Relaxed crystal structures

Ti8O2N3 (R-3m), relaxed in r2SCAN:
{"group": "R-3m", "cell": {"a": 5.986, "c": 14.388}, "sites": [["Ti", "6c", 0, 0, 0.2457], ["Ti", "18h", 0.5012, 0.4988, 0.248], ["O", "3a", 0, 0, 0], ["O", "3b", 0, 0, 0.5], ["N", "9d", 0.5, 0, 0.5]]}
